Relaxed structures from a DFT study of a neutral P atom on Ge's site in clean Ge(111)-2×2 with adatoms

They can include metastable forms and reference structures, such as a clean host or a free molecule. Learned potentials proposed many of the starting structures, and made any amorphous part.

A slab (Ge122H12P, net moment 1 μB), relaxed in r2SCAN+rVV10 with the first 36 atoms held:
135
Lattice="13.8573 0 0 6.9286 12.0007 0 0 0 30" pbc="T T F"
H 4.619 0 6
H 11.548 0 6
H 1.155 2 6
H 8.083 2 6
H 4.619 4 6
H 11.548 4 6
H 8.083 6 6
H 15.012 6 6
H 4.619 8.001 6
H 11.548 8.001 6
H 8.083 10.001 6
H 15.012 10.001 6
Ge 4.619 0 7.54
Ge 11.548 0 7.54
Ge 1.155 2 7.54
Ge 8.083 2 7.54
Ge 4.619 4 7.54
Ge 11.548 4 7.54
Ge 8.083 6 7.54
Ge 15.012 6 7.54
Ge 4.619 8.001 7.54
Ge 11.548 8.001 7.54
Ge 8.083 10.001 7.54
Ge 15.012 10.001 7.54
Ge 0 0 8.357
Ge 6.929 0 8.357
Ge 3.464 2 8.357
Ge 10.393 2 8.357
Ge 6.929 4 8.357
Ge 13.857 4 8.357
Ge 3.464 6 8.357
Ge 10.393 6 8.357
Ge 6.929 8.001 8.357
Ge 13.857 8.001 8.357
Ge 10.393 10.001 8.357
Ge 17.322 10.001 8.357
Ge 13.861 0.01 10.791
Ge 3.452 1.999 10.79
Ge 10.395 2 10.804
Ge 6.934 4.009 10.79
Ge 13.865 3.993 10.794
Ge 10.385 6.001 10.791
Ge 17.319 6.003 10.804
Ge 6.933 7.996 10.791
Ge 13.862 8.01 10.791
Ge 10.391 9.998 10.807
Ge 17.31 10.006 10.794
Ge 13.862 11.991 10.791
Ge 5.772 1.998 11.549
Ge 2.307 -0.001 11.628
Ge 9.235 0.004 11.638
Ge 12.706 2.001 11.631
Ge 2.314 3.999 11.634
Ge 9.24 4.001 11.621
Ge 5.775 6.002 11.619
Ge 12.705 6.001 11.56
Ge 9.235 7.994 11.634
Ge 16.166 8.005 11.629
Ge 12.703 9.999 11.628
Ge 19.63 10.002 11.561
Ge 5.773 1.991 13.969
Ge 12.704 5.999 13.984
Ge 19.629 10.007 13.985
Ge 2.303 0.005 14.085
Ge 12.711 2.001 14.089
Ge 2.308 3.992 14.097
Ge 9.245 4.005 14.076
Ge 5.779 6.009 14.074
Ge 9.234 7.992 14.097
Ge 16.161 8.012 14.086
Ge 12.711 9.997 14.085
Ge 16.163 11.998 14.101
Ge 4.656 3.969 14.84
Ge 4.634 0.024 14.851
Ge 1.156 1.997 14.948
Ge 8.04 2.015 14.851
Ge 11.571 4.031 14.864
Ge 8.077 5.983 14.929
Ge 14.981 6.002 14.858
Ge 11.566 7.967 14.862
Ge 18.492 8.034 14.856
Ge 8.047 9.998 14.861
Ge 15.01 10.003 14.95
Ge 18.495 11.974 14.868
Ge 4.663 0.064 17.302
Ge 7.994 2.018 17.308
Ge 4.695 3.915 17.3
Ge 11.6 4.069 17.312
Ge 14.937 5.992 17.311
Ge 11.578 7.906 17.315
Ge 18.515 8.097 17.309
Ge 7.989 9.987 17.314
Ge 18.504 11.949 17.316
Ge 1.166 2.006 17.421
Ge 8.072 5.97 17.412
Ge 15.012 10.022 17.423
Ge 3.492 6.005 17.736
Ge 10.389 9.989 17.736
Ge 10.39 2.025 17.806
P 6.931 3.995 18.202
Ge 6.912 0.009 18.297
Ge 13.857 0.006 18.291
Ge 3.479 1.983 18.281
Ge 13.867 3.994 18.291
Ge 10.386 5.97 18.298
Ge 6.914 7.975 18.283
Ge 13.864 8.007 18.279
Ge 17.313 10.014 18.29
Ge 17.287 6.027 20.12
Ge 10.39 10.017 20.128
Ge 10.404 2.006 20.184
Ge 6.882 3.876 20.699
Ge 6.879 0.142 20.789
Ge 3.626 2.005 20.773
Ge 13.754 4.119 20.792
Ge 10.545 5.986 20.793
Ge 13.768 7.862 20.786
Ge 6.852 8.157 20.781
Ge 17.477 10.044 20.791
Ge 20.68 11.893 20.794
Ge 5.666 6.006 21.235
Ge 16.211 4.093 21.286
Ge 16.223 7.933 21.291
Ge 9.301 8.096 21.291
Ge 12.596 10.012 21.294
Ge 9.278 11.916 21.294
Ge 9.308 0.131 21.385
Ge 12.556 2.006 21.403
Ge 9.302 3.893 21.354
Ge 5.799 2.041 21.953
Ge 12.7 5.997 22.024
Ge 19.63 10.009 22.023
Ge 3.494 5.978 22.705
Ge 10.392 10.009 22.725
Ge 10.351 2.014 22.934

A slab (Ge122H12P, net moment 1 μB), relaxed in r2SCAN+rVV10 with the first 36 atoms held:
135
Lattice="13.8573 0 0 6.9286 12.0007 0 0 0 30" pbc="T T F"
H 4.619 0 6
H 11.548 0 6
H 1.155 2 6
H 8.083 2 6
H 4.619 4 6
H 11.548 4 6
H 8.083 6 6
H 15.012 6 6
H 4.619 8.001 6
H 11.548 8.001 6
H 8.083 10.001 6
H 15.012 10.001 6
Ge 4.619 0 7.54
Ge 11.548 0 7.54
Ge 1.155 2 7.54
Ge 8.083 2 7.54
Ge 4.619 4 7.54
Ge 11.548 4 7.54
Ge 8.083 6 7.54
Ge 15.012 6 7.54
Ge 4.619 8.001 7.54
Ge 11.548 8.001 7.54
Ge 8.083 10.001 7.54
Ge 15.012 10.001 7.54
Ge 0 0 8.357
Ge 6.929 0 8.357
Ge 3.464 2 8.357
Ge 10.393 2 8.357
Ge 6.929 4 8.357
Ge 13.857 4 8.357
Ge 3.464 6 8.357
Ge 10.393 6 8.357
Ge 6.929 8.001 8.357
Ge 13.857 8.001 8.357
Ge 10.393 10.001 8.357
Ge 17.322 10.001 8.357
Ge 0.007 0.004 10.788
Ge 3.448 2.002 10.789
Ge 10.402 1.985 10.816
Ge 6.915 4.01 10.802
Ge 13.865 3.993 10.789
Ge 10.391 6.016 10.802
Ge 17.315 6 10.802
Ge 6.931 7.995 10.789
Ge 13.865 8.015 10.789
Ge 10.396 10.006 10.802
Ge 17.315 9.995 10.789
Ge 13.86 11.991 10.788
Ge 2.309 0.002 11.629
Ge 5.767 1.993 11.553
Ge 12.714 1.998 11.624
Ge 2.309 4 11.634
Ge 9.237 4 11.639
Ge 5.768 6.007 11.627
Ge 12.711 6.003 11.554
Ge 9.235 8.008 11.625
Ge 16.167 8.001 11.631
Ge 5.775 10.001 11.56
Ge 12.705 10 11.631
Ge 16.164 11.989 11.624
Ge 5.771 2.025 13.97
Ge 12.686 6.011 13.972
Ge 5.779 9.989 13.98
Ge 2.305 0.009 14.083
Ge 9.254 0.003 14.075
Ge 12.693 1.989 14.075
P 9.233 4.006 14.061
Ge 16.155 3.997 14.089
Ge 5.779 5.978 14.078
Ge 9.254 7.982 14.075
Ge 16.165 8.005 14.087
Ge 12.716 10.009 14.085
Ge 8.064 2.026 14.845
Ge 11.534 4.029 14.846
Ge 4.648 0.04 14.863
Ge 4.625 3.969 14.878
Ge 8.098 5.972 14.937
Ge 14.963 5.996 14.874
Ge 4.648 8.021 14.873
Ge 11.572 7.98 14.869
Ge 8.053 9.986 14.865
Ge 18.502 11.958 14.866
Ge 15 2.006 14.954
Ge 15.016 10.012 14.953
Ge 4.658 0.086 17.312
Ge 8.006 2.029 17.312
Ge 4.653 3.933 17.324
Ge 11.572 4.077 17.312
Ge 14.937 6.005 17.319
Ge 11.601 7.925 17.32
Ge 4.656 8.059 17.318
Ge 7.997 9.993 17.314
Ge 18.524 11.909 17.316
Ge 1.155 2.002 17.425
Ge 8.094 5.973 17.429
Ge 15.018 9.997 17.425
Ge 10.402 1.986 17.731
Ge 10.398 10.001 17.73
Ge 3.463 5.997 17.793
Ge 13.864 11.999 18.246
Ge 0.008 0.002 18.27
Ge 3.457 2.004 18.287
Ge 6.919 4.004 18.298
Ge 13.859 3.999 18.262
Ge 10.391 6.005 18.283
Ge 6.933 7.984 18.261
Ge 13.866 8.004 18.287
Ge 17.319 9.989 18.284
Ge 10.384 2.014 20.117
Ge 10.386 10.006 20.118
Ge 17.318 6.004 20.177
Ge 6.845 0.153 20.755
Ge 3.613 2.035 20.787
Ge 6.82 3.885 20.8
Ge 13.8 4.149 20.772
Ge 10.564 6.004 20.784
Ge 13.805 7.858 20.787
Ge 6.833 8.101 20.771
Ge 17.473 9.971 20.784
Ge 20.699 11.855 20.77
Ge 9.296 0.084 21.271
Ge 12.599 2.008 21.272
Ge 9.278 3.913 21.289
Ge 9.285 8.094 21.283
Ge 12.602 9.997 21.27
Ge 9.293 11.922 21.285
Ge 16.232 4.126 21.376
Ge 5.623 5.998 21.389
Ge 16.237 7.877 21.384
Ge 5.77 1.995 22.014
Ge 12.713 5.998 22.015
Ge 5.779 9.982 21.994
Ge 10.395 1.995 22.7
Ge 10.397 10.008 22.706
Ge 17.311 6.001 22.935

A slab (Ge122H12P, net moment 1 μB), relaxed in r2SCAN+rVV10 with the first 36 atoms held:
135
Lattice="13.8573 0 0 6.9286 12.0007 0 0 0 30" pbc="T T F"
H 4.619 0 6
H 11.548 0 6
H 1.155 2 6
H 8.083 2 6
H 4.619 4 6
H 11.548 4 6
H 8.083 6 6
H 15.012 6 6
H 4.619 8.001 6
H 11.548 8.001 6
H 8.083 10.001 6
H 15.012 10.001 6
Ge 4.619 0 7.54
Ge 11.548 0 7.54
Ge 1.155 2 7.54
Ge 8.083 2 7.54
Ge 4.619 4 7.54
Ge 11.548 4 7.54
Ge 8.083 6 7.54
Ge 15.012 6 7.54
Ge 4.619 8.001 7.54
Ge 11.548 8.001 7.54
Ge 8.083 10.001 7.54
Ge 15.012 10.001 7.54
Ge 0 0 8.357
Ge 6.929 0 8.357
Ge 3.464 2 8.357
Ge 10.393 2 8.357
Ge 6.929 4 8.357
Ge 13.857 4 8.357
Ge 3.464 6 8.357
Ge 10.393 6 8.357
Ge 6.929 8.001 8.357
Ge 13.857 8.001 8.357
Ge 10.393 10.001 8.357
Ge 17.322 10.001 8.357
Ge 13.856 0.011 10.787
Ge 3.441 2.002 10.803
Ge 10.395 2.001 10.802
Ge 6.939 4.021 10.803
Ge 13.857 3.993 10.789
Ge 10.384 6.006 10.787
Ge 17.32 6.003 10.802
Ge 6.935 7.997 10.789
Ge 13.866 8.004 10.789
Ge 10.391 9.999 10.801
Ge 17.314 9.995 10.789
Ge 13.869 11.981 10.802
Ge 5.775 1.997 11.583
Ge 12.705 2.001 11.63
Ge 9.245 4.004 11.622
Ge 16.16 4.005 11.626
Ge 5.773 6.008 11.626
Ge 12.7 6 11.559
Ge 9.236 7.999 11.629
Ge 16.167 8.001 11.632
Ge 5.775 10.003 11.559
Ge 12.703 9.992 11.622
Ge 9.231 11.997 11.621
Ge 16.174 11.996 11.622
P 5.774 2 13.973
Ge 12.703 6.002 13.979
Ge 19.629 10.001 13.979
Ge 2.304 0.032 14.071
Ge 12.704 2.002 14.083
Ge 2.307 3.975 14.077
Ge 9.213 4.02 14.071
Ge 5.797 5.99 14.077
Ge 9.235 8 14.083
Ge 16.168 7.998 14.086
Ge 12.732 10.012 14.072
Ge 16.142 11.981 14.072
Ge 4.652 0.056 14.85
Ge 8.019 1.999 14.851
Ge 4.652 3.944 14.863
Ge 11.551 4.027 14.861
Ge 14.985 5.99 14.868
Ge 4.642 8.019 14.868
Ge 11.566 7.985 14.859
Ge 8.059 10.011 14.86
Ge 18.481 11.977 14.86
Ge 15.002 2.002 14.957
Ge 8.087 6.01 14.957
Ge 15.02 9.987 14.956
Ge 4.674 0.104 17.314
Ge 7.966 2.005 17.314
Ge 4.671 3.91 17.32
Ge 11.595 4.08 17.311
Ge 14.939 5.994 17.313
Ge 11.602 7.923 17.31
Ge 4.661 8.061 17.313
Ge 7.991 9.999 17.311
Ge 18.516 11.915 17.31
Ge 15.011 2.003 17.429
Ge 8.081 6.002 17.429
Ge 15.017 9.992 17.428
Ge 10.387 1.998 17.701
Ge 10.398 10.004 17.697
Ge 3.472 5.988 17.753
Ge 13.859 0.006 18.268
Ge 3.453 2.003 18.295
Ge 6.931 4.012 18.295
Ge 13.862 3.996 18.282
Ge 10.387 6.002 18.268
Ge 6.93 7.995 18.282
Ge 13.868 7.996 18.28
Ge 17.32 9.989 18.28
Ge 13.866 11.985 18.277
Ge 10.382 2.01 20.094
Ge 3.47 5.991 20.146
Ge 10.389 10.015 20.092
Ge 6.843 0.147 20.776
Ge 3.617 2.036 20.795
Ge 6.821 3.886 20.795
Ge 13.806 4.148 20.782
Ge 10.564 6.008 20.769
Ge 13.807 7.852 20.78
Ge 6.826 8.118 20.782
Ge 17.475 9.97 20.78
Ge 20.694 11.856 20.77
Ge 9.297 0.082 21.265
Ge 12.594 2.009 21.259
Ge 9.279 3.916 21.273
Ge 9.285 8.1 21.258
Ge 12.601 9.991 21.263
Ge 9.292 11.922 21.271
Ge 2.385 4.132 21.372
Ge 5.622 6.001 21.372
Ge 16.245 7.864 21.354
Ge 5.773 2.001 22.021
Ge 12.708 5.999 22.013
Ge 5.771 9.995 22.013
Ge 10.386 1.999 22.68
Ge 10.398 10.006 22.68
Ge 17.32 6.002 22.921
